Relaxed structures: amorphous Sn67Zn19Ge14 oxide

A learned potential made each cell by melting and quenching, and DFT then relaxed it at 0 K.

A cell of the glass, with its volume free (Ge5O65Sn24Zn7), relaxed in r2SCAN+rVV10:
101
Lattice="10.8412 0 0 0 10.8412 0 0 0 10.8412" pbc="T T T"
O 10.485 1.787 0.018
O 5.292 3.217 0.088
O 7.324 7.8 0.396
Sn 6.108 1.342 0.523
O 3.657 5.914 0.548
O 4.51 8.77 0.534
O 2.507 2.894 0.73
O 7.056 10.42 0.806
O 1.798 0.342 0.968
O 10.236 9.711 1.112
Ge 0.073 0.496 1.164
Sn 4.134 4.276 1.442
O 4.375 0.815 1.509
Zn 7.542 4.082 1.869
Sn 0.08 5.122 1.857
Sn 0.604 8.329 1.852
Ge 2.817 1.493 1.993
O 9.433 3.867 2.065
Zn 4.064 9.825 2.054
O 6.83 2.16 2.219
Zn 7.531 9.249 2.208
O 5.8 4.726 2.483
O 1.333 6.57 2.464
O 9.71 6.851 2.457
O 2.542 8.756 2.566
O 10.561 1.175 2.713
O 3.532 2.924 2.896
O 5.624 9.958 3.231
O 0.911 4 3.329
O 2.295 0.535 3.436
O 3.477 5.323 3.387
O 8.142 10.786 3.369
Zn 10.144 2.952 3.668
Sn 2.965 7.177 3.67
Sn 6.495 1.008 3.815
O 7.843 5.267 3.841
O 7.553 8.136 3.809
O 10.786 9.118 3.808
Ge 8.665 6.796 3.892
Sn 9.868 0.046 4.246
O 4.995 7.177 4.175
Sn 5.863 5.25 4.429
Sn 2.608 3.866 4.477
O 4.645 1.366 4.581
Sn 5.747 8.924 4.927
O 9.834 1.767 5.14
O 6.92 2.608 5.145
Sn 2.883 0.451 5.313
O 1.825 7.53 5.295
O 4.561 4.064 5.51
O 9.536 6.891 5.513
O 1.855 2.373 5.629
O 3.8 9.324 5.572
Sn 0.05 8.426 5.732
O 6.544 10.73 5.672
O 9.894 4.147 5.995
O 9.385 9.76 5.969
O 2.029 4.993 6.06
O 6.917 5.702 6.206
O 1.278 10.377 6.222
Sn 5.272 2.282 6.296
Zn 8.511 2.637 6.294
O 6.65 8.374 6.628
O 4.183 6.696 6.752
O 3.867 0.967 6.957
Sn 0.792 3.716 6.965
Sn 2.813 8.068 7.039
Sn 8.893 5.504 7.102
Sn 7.77 10.078 7.136
O 8.189 1.15 7.54
O 0.712 8.3 7.611
Zn 3.48 5.025 7.725
Sn 5.991 6.77 7.687
O 8.071 3.875 7.978
O 10.712 5.59 8.133
O 5.446 2.527 8.223
Sn 1.161 10.322 8.305
O 2.242 3.714 8.429
O 10.68 2.67 8.46
O 7.933 6.685 8.54
O 2.9 9.298 8.641
O 5.279 5.183 8.676
O 2.346 6.525 8.811
Zn 3.976 1.009 8.853
O 7.69 9.534 8.975
O 10.197 10.569 8.964
O 5.127 7.901 9.099
O 2.059 1.065 9.164
Sn 9.221 1.456 9.206
Sn 6.563 3.785 9.347
Ge 0.627 6.315 9.637
O 5.376 0.253 9.807
Sn 1.319 2.806 9.955
O 7.654 2.184 10.219
Sn 6.18 9.257 10.238
Ge 8.199 6.589 10.348
Sn 3.414 7.532 10.289
O 9.933 6.764 10.57
O 0.763 4.8 10.741
O 7.576 4.983 10.76
O 1.376 7.739 10.781

A cell of the glass, with its volume free (Ge5O65Sn24Zn7), relaxed in r2SCAN+rVV10:
101
Lattice="10.7655 0 0 0 10.7655 0 0 0 10.7655" pbc="T T T"
O 6.649 5.184 0.005
O 8.146 10.549 0.388
O 7.317 2.606 0.536
O 3.225 3.211 0.49
O 3.919 5.851 0.618
Sn 2.233 6.989 0.678
Sn 5.736 7.013 0.716
Zn 9.643 6.965 0.654
Sn 9.249 1.53 0.932
Ge 4.139 1.796 0.924
O 0.574 5.927 0.938
O 1.949 8.895 1.018
O 3.3 0.265 1.091
O 9.461 3.495 1.433
O 6.073 8.932 1.467
Sn 7.536 4.377 1.609
O 0.221 0.92 2.005
O 8.864 5.849 2.114
Sn 3.407 4.443 2.15
O 9.146 8.522 2.244
O 4.985 2.512 2.285
Sn 10.72 4.707 2.426
O 6.088 5.95 2.392
Sn 7.633 9.846 2.4
Sn 2.064 10.193 2.57
O 8.178 1.062 2.654
O 1.619 3.616 2.665
O 2.527 6.319 2.653
O 3.645 9.059 3.3
O 5.975 10.755 3.395
O 7.015 3.87 3.477
Sn 6.493 1.911 3.661
Sn 9.008 7.196 3.718
Sn 0.551 1.896 3.817
O 1.097 8.863 3.797
O 2.318 0.961 3.869
O 4.108 4.388 4.045
O 10.632 6.01 4.001
O 10.136 3.505 4.066
O 7.223 8.68 4.1
Sn 2.604 7.524 4.274
Sn 5.897 5.506 4.396
Sn 5.262 9.117 4.503
O 4.648 7.105 4.582
O 10.195 0.44 4.786
O 7.681 6.363 5.01
O 7.817 2.082 5.247
O 5.241 2.173 5.195
O 9.634 8.23 5.318
Sn 3.441 2.858 5.441
O 1.465 3.016 5.416
O 1.866 6.122 5.526
Sn 0.294 4.719 5.613
Zn 0.373 9.459 5.57
O 4.471 10.439 5.783
Ge 8.909 0.892 5.92
O 2.653 8.58 6.146
Sn 7.889 8.315 6.222
O 6.013 4.725 6.295
O 7.85 10.338 6.345
O 5.917 8.368 6.469
Zn 7.619 3.485 6.624
O 9.411 4.44 6.73
O 1.262 0.011 6.821
Zn 5.565 0.942 6.769
Ge 2.996 10.365 6.818
O 3.437 4.228 6.908
O 3.456 1.476 7.135
O 9.757 1.841 7.14
Sn 1.882 6.868 7.42
O 0.383 8.164 7.461
O 0.865 5.144 7.648
Ge 4.859 5.092 7.634
O 6.798 1.781 7.84
O 3.814 6.617 7.785
O 8.342 7.673 8.07
Sn 5.077 8.223 8.293
Sn 0.226 0.947 8.435
O 3.684 9.719 8.36
Zn 3.02 2.983 8.459
O 6.003 6.331 8.466
O 9.753 10.08 8.463
Sn 10.177 3.913 8.6
O 7.825 4.002 8.615
O 1.145 2.728 8.689
O 4.837 3.815 8.94
O 6.436 9.614 9.016
Ge 0.421 8.844 9.085
Sn 7.83 5.971 9.158
Sn 6.459 2.727 9.501
O 1.768 7.544 9.492
Sn 8.309 9.212 9.572
O 1.271 10.371 9.553
O 9.759 2 9.802
O 9.652 5.474 9.768
O 5.175 1.242 10.343
O 4.513 8.186 10.295
O 10.046 8.445 10.347
Zn 2.992 9.784 10.273
O 7.607 7.488 10.584
Zn 5.699 10.151 10.755

A cell of the glass, with its volume free (Ge5O65Sn24Zn7), relaxed in r2SCAN+rVV10:
101
Lattice="10.864 0 0 0 10.864 0 0 0 10.864" pbc="T T T"
O 2.419 8.95 0.17
O 4.613 3.157 0.409
Sn 2.885 2.15 0.547
O 9.888 4.905 0.65
O 5.148 8.228 0.686
Zn 8.237 3.765 0.849
O 7.129 5.459 0.882
O 8.016 10.556 1.239
O 4.942 10.726 1.323
Zn 6.511 1.103 1.447
O 9.431 7.357 1.397
O 10.534 9.864 1.367
O 4.285 5.768 1.465
O 1.906 0.685 1.594
Sn 9.692 0.864 1.693
Sn 1.566 9.514 1.847
O 1.347 7.108 1.987
O 8.409 2.4 2.21
Sn 4.606 3.976 2.403
Sn 8.927 8.98 2.432
O 2.864 2.895 2.471
Sn 10.515 6.002 2.486
Sn 5.458 9.114 2.549
O 7.155 8.049 2.559
O 5.639 2.312 2.778
Zn 7.197 6.123 2.829
O 3.396 8.938 2.813
Sn 3.094 6.829 2.921
O 10.776 1.973 3.063
O 8.803 5.107 3.238
Sn 1.819 1.464 3.554
O 6.279 10.641 3.631
O 9.277 10.617 3.551
O 0.443 4.599 3.709
O 10.115 7.743 3.744
O 1.28 10.228 3.745
Sn 9.238 3.225 3.819
O 6.057 4.848 3.783
O 3.477 5.092 3.939
O 4.916 7.282 3.864
O 3.513 0.546 4.327
Sn 5.353 1.434 4.537
O 2.129 7.56 4.664
O 7.719 2.01 4.778
Ge 4.934 5.737 4.85
O 7.875 8.788 5.033
Sn 2.838 9.521 4.975
Sn 7.899 10.766 4.976
O 1.657 2.436 5.348
Sn 0.266 8.035 5.417
O 4.621 2.971 5.493
O 9.79 3.33 5.729
Sn 0.721 4.271 5.688
O 4.495 9.101 5.906
O 6.228 0.483 6.15
O 10.793 6.139 6.102
O 1.271 9.505 6.29
O 9.081 0.447 6.524
O 2.528 4.624 6.459
O 7.567 6.479 6.547
O 4.923 5.976 6.557
Ge 7.98 8.143 6.625
O 7.185 3.968 6.698
Sn 8.194 2.296 6.799
Sn 3.17 2.666 6.809
O 9.73 8.347 7.06
O 3.592 0.694 7.222
Sn 5.184 10.125 7.446
O 6.923 9.013 7.672
Ge 7.324 5.27 7.797
Zn 10.093 10.275 7.863
O 0.442 4.28 7.989
Sn 3.502 5.627 7.97
O 1.544 1.801 8.098
Sn 10.772 6.19 8.113
O 1.835 6.829 8.152
O 6.949 1.809 8.377
O 3.96 3.643 8.419
Ge 2.342 0.176 8.492
O 9.354 2.463 8.496
O 3.416 9.471 8.605
O 8.882 5.467 8.718
O 0.85 10.176 8.894
O 6.262 5.009 9.176
Sn 0.278 2.796 9.336
O 8.765 10.646 9.336
O 4.171 6.746 9.439
Zn 1.558 8.34 9.386
O 5.739 10.397 9.411
Zn 5.652 3.058 9.452
Ge 8.285 1.453 9.615
O 10.525 7.333 9.698
Zn 7.399 9.377 9.668
O 3.209 0.734 10.018
O 7.318 7.512 10.049
Sn 4.211 9.778 10.543
Sn 8.901 6.436 10.592
O 1.533 3.362 10.693
Sn 5.618 6.409 10.722
O 9.911 1.778 10.754
O 7.219 2.294 10.802

A cell of the glass, with its volume free (Ge5O64Sn24Zn6), relaxed in r2SCAN+rVV10:
99
Lattice="10.7293 0 0 0 10.7293 0 0 0 10.7293" pbc="T T T"
O 9.685 0.526 0.051
Sn 6.535 5.192 0.081
O 6.685 10.504 0.339
O 8.337 5.77 0.597
O 7.196 3.242 0.706
Sn 1.578 6.153 0.696
Zn 4.007 3.499 0.934
O 0.137 2.547 1.192
O 2.249 4.329 1.33
O 8.827 8.282 1.336
O 4.591 8.725 1.328
Sn 6.84 8.695 1.328
Zn 6.351 1.475 1.573
O 5.208 5.068 1.584
Sn 0.468 0.56 1.677
O 10.658 5.441 1.819
O 4.563 1.895 1.948
O 1.814 7.357 2.192
O 8.046 1.433 2.446
Zn 8.239 3.394 2.369
Sn 8.9 6.459 2.449
O 2.163 10.376 2.41
O 6.892 7.145 2.601
Sn 0.898 3.867 2.835
Sn 3.083 8.588 2.874
O 1.654 1.993 3.101
O 6.849 9.697 3.056
O 10.116 10.314 3.096
Sn 3.401 1.074 3.329
O 7.727 4.965 3.466
Sn 5.725 5.728 3.458
O 9.815 3.627 3.65
O 4.439 7.343 3.706
O 4.221 10.009 3.799
Sn 8.167 0.226 4.014
O 9.905 7.237 4.009
O 4.662 4.29 4.302
O 1.685 4.89 4.372
Sn 5.705 8.723 4.545
O 6.898 2.65 4.631
Sn 10.725 9.041 4.597
O 1.933 8.434 4.729
O 9.286 1.449 5.13
O 4.256 1.661 5.07
Sn 8.61 3.435 5.212
O 6.403 6.908 5.192
O 8.842 9.488 5.27
Ge 5.351 3.097 5.402
O 6.556 10.407 5.382
Zn 9.937 6.365 5.7
O 0.924 10.499 5.783
O 1.314 2.579 5.9
Ge 1.645 4.278 6.003
O 4.437 9.016 6.243
O 8.384 5.235 6.302
Sn 5.103 0.175 6.649
Sn 10.709 1.38 6.635
O 10.381 8.086 6.621
Sn 2.42 9.212 6.601
O 5.78 4.315 6.772
O 0.297 5.146 6.804
O 5.787 1.996 6.921
O 3.072 4.377 7.022
O 9.316 2.933 7.063
Sn 6.553 6.18 7.052
Sn 8.582 9.258 7.297
O 3.229 0.291 7.398
O 2.268 7.271 7.564
O 7.619 7.653 7.693
O 9.539 0.248 7.824
O 6.656 10.146 7.997
Sn 9.377 4.611 8.127
O 4.991 6.666 8.17
O 1.3 9.571 8.363
Sn 5.975 3.135 8.532
Sn 3.326 5.693 8.483
Sn 0.496 7.645 8.453
O 0.865 1.458 8.69
O 7.326 4.756 8.83
O 9.71 6.383 8.789
O 7.424 1.836 9.181
O 9.611 8.986 9.167
O 4.931 1.278 9.33
Sn 2.919 0.401 9.419
Ge 6.451 0.363 9.449
O 4.106 9.454 9.426
Ge 10.619 10.58 9.366
O 1.682 4.946 9.533
O 9.936 3.572 9.716
O 4.851 4.265 9.769
Sn 1.084 3.083 10.141
O 3.351 6.72 10.329
O 2.816 2.185 10.41
Zn 9.243 7.378 10.411
O 0.61 7.531 10.435
Ge 4.481 8.066 10.4
O 6.178 7.428 10.49
Zn 8.766 2.258 10.599
O 1.33 10.528 10.639

A cell of the glass, with its volume free (Ge5O65Sn24Zn7), relaxed in r2SCAN+rVV10:
101
Lattice="10.8191 0 0 0 10.8191 0 0 0 10.8191" pbc="T T T"
Zn 8.788 2.026 0.013
O 4.234 4.733 0.35
Sn 9.838 7.546 0.304
Sn 2.195 5.655 0.437
O 0.019 9.53 0.488
O 7.972 8.272 0.576
O 5.416 9.524 0.831
O 2.994 2.569 1.144
O 0.654 6.796 1.083
O 8.297 0.447 1.174
O 5.833 6.954 1.325
Ge 8.209 4.462 1.375
O 0.431 1.409 1.58
O 9.396 3.23 1.634
Zn 4.091 8.154 1.619
O 8.736 6.088 1.679
Sn 10.067 10.596 1.94
O 1.36 4.499 1.975
Sn 6.532 10.738 2.084
Sn 5.03 5.257 2.17
O 3.2 6.284 2.216
O 6.783 4.152 2.346
O 5.41 1.497 2.381
Sn 7.484 7.532 2.523
O 9.421 8.688 2.536
O 3.095 10.686 2.669
Sn 0.184 3.041 2.848
Sn 3.429 1.847 2.867
O 6.686 9.176 3.291
O 4.448 3.714 3.392
Sn 1.436 5.988 3.413
Zn 6.536 2.659 3.652
O 3.715 8.282 3.747
O 7.513 0.971 3.787
O 5.891 6.323 3.775
O 1.742 2.46 3.898
O 10.373 10.698 3.927
O 0.897 7.77 3.979
O 10.752 4.75 4.099
Ge 3.295 9.925 4.213
O 9.769 2.37 4.34
O 8.449 7.096 4.353
Sn 9.945 8.539 4.537
Ge 8.954 0.726 4.8
O 2.89 5.557 4.825
O 3.673 1.755 4.975
O 4.901 10.35 4.955
Sn 4.339 7.014 5.219
O 7.92 4.267 5.3
O 1.988 10.356 5.292
Sn 4.045 3.853 5.371
Zn 6.709 9.463 5.382
O 8.599 9.831 5.405
Sn 7.15 6.117 5.574
O 5.76 2.518 5.726
Zn 1.775 1.562 5.776
Sn 9.88 3.911 5.753
O 6.056 7.777 6.006
Ge 4.902 0.916 6.097
O 5.252 5.305 6.075
O 8.635 1.514 6.375
O 10.65 8.193 6.42
Zn 1.596 9.001 6.566
O 3.177 7.733 6.659
O 0.402 2.66 6.771
Zn 7.251 2.935 6.839
O 2.823 3.441 6.845
O 0.112 5.295 6.829
O 6.353 0.171 6.946
O 3.613 0.622 7.258
O 8.29 6.292 7.272
O 0.079 0.054 7.764
O 8.918 3.649 7.814
Sn 1.72 4.683 7.917
Sn 10.192 6.923 7.887
Sn 9.863 1.73 7.982
O 6.255 3.776 8.381
O 3.596 5.418 8.511
O 2.174 9.272 8.479
Ge 6.907 0.093 8.644
O 1.337 6.593 8.598
Sn 3.244 7.504 8.672
Sn 7.78 5.103 8.938
O 7.411 9.301 8.959
Sn 3.799 0.039 9.127
O 8.207 1.21 9.071
O 4.676 8.916 9.073
O 10.166 8.408 9.244
O 3.359 2.33 9.343
Sn 4.586 3.892 9.397
Sn 0.567 9.993 9.439
O 6.318 6.374 9.453
O 5.593 0.75 9.62
O 9.467 6.02 9.655
O 10.624 1.871 9.869
O 1.473 4.194 9.93
Sn 6.293 8.209 10.228
O 2.146 0.239 10.271
Sn 1.656 2.191 10.644
O 7.776 3.88 10.59
O 3.162 7.35 10.673

A cell of the glass, with its volume free (Ge5O65Sn24Zn7), relaxed in r2SCAN+rVV10:
101
Lattice="10.9703 0 0 0 10.9703 0 0 0 10.9703" pbc="T T T"
O 8.652 1.592 0.128
Sn 5.951 5.573 0.112
O 5.158 7.579 0.056
O 7.323 9.515 0.119
O 2.165 3.825 0.247
Sn 3.367 8.708 0.222
O 9.223 4.968 0.423
O 5.892 3.527 0.51
O 4.084 5.296 0.701
Sn 6.84 1.734 0.976
Sn 3.901 3.103 1.047
Ge 0.732 1.549 1.574
O 9.185 8.12 1.579
O 4.247 9.804 1.659
Ge 7.82 9.273 1.768
O 6.875 5.985 1.896
O 2.162 8.128 1.913
Sn 8.882 6.149 2.049
O 7.707 0.04 2.173
O 0.198 0.052 2.233
O 5.182 1.742 2.163
O 2.322 2.049 2.216
O 10.619 2.862 2.177
O 7.612 2.779 2.618
O 10.834 6.252 2.572
O 4.006 3.961 2.936
Sn 0.462 8.116 3.004
O 6.917 8.572 3.092
Ge 9.255 2.697 3.268
Sn 3.452 9.22 3.33
Zn 5.859 6.623 3.583
Sn 5.695 3.099 3.721
O 9.367 4.292 3.939
O 9.905 9.219 3.863
Zn 7.541 0.385 4.048
Sn 2.485 3.036 4.022
O 3.984 7.342 3.965
O 1.607 9.592 4.02
O 9.398 1.254 4.218
O 8.579 6.568 4.16
Sn 0.042 10.936 4.23
O 6.408 4.811 4.424
Zn 0.026 5.371 4.375
O 1.883 4.83 4.568
O 1.549 1.359 4.71
Sn 8.156 8.412 4.778
O 4.512 10.218 4.793
O 6.379 1.62 4.889
O 0.866 7.268 4.925
O 4.079 2.618 5.093
Sn 2.795 6.49 5.448
O 6.391 7.54 5.402
Sn 8.133 5.016 5.506
O 7.505 10.137 5.512
Sn 4.82 1.018 6.016
O 10.093 5.534 6.228
Sn 5.209 8.875 6.234
O 10.781 10.881 6.217
O 8.281 3.198 6.25
O 4.306 5.502 6.347
O 3.302 8.245 6.439
O 0.696 3.078 6.462
O 9.218 8.411 6.521
Sn 1.244 1.225 6.778
Sn 10.853 7.472 6.943
Zn 8.803 10.378 6.978
O 1.579 6.291 7.193
O 3.199 0.922 7.284
O 7.189 5.535 7.267
O 5.412 10.531 7.306
Ge 5.479 5.892 7.566
O 5.585 2.073 7.712
Sn 0.374 4.579 7.684
Sn 7.507 2.639 7.936
O 5.445 7.657 7.948
O 8.636 1.015 8.143
O 0.879 8.933 8.054
Zn 2.62 8.004 8.188
O 7.609 9.537 8.565
O 0.944 0.795 8.679
O 2.056 4.078 8.665
O 10.353 6.394 8.658
Sn 4.681 0.652 9.033
O 10.032 3.781 8.98
O 4.88 5.262 9.136
O 7.433 3.914 9.419
Sn 8.794 5.396 9.414
Ge 0.658 10.15 9.385
Sn 6.29 8.498 9.632
Zn 1.861 2.361 9.749
O 4.502 9.68 9.652
O 2.577 7.228 9.92
Sn 8.333 10.941 9.861
Sn 2.939 5.272 10.021
O 7.338 6.659 9.995
O 10.049 9.979 10.037
O 6.399 0.872 10.122
O 3.673 1.802 10.313
O 1.918 9.946 10.547
O 0.409 1.755 10.883
Zn 9.913 3.09 10.874
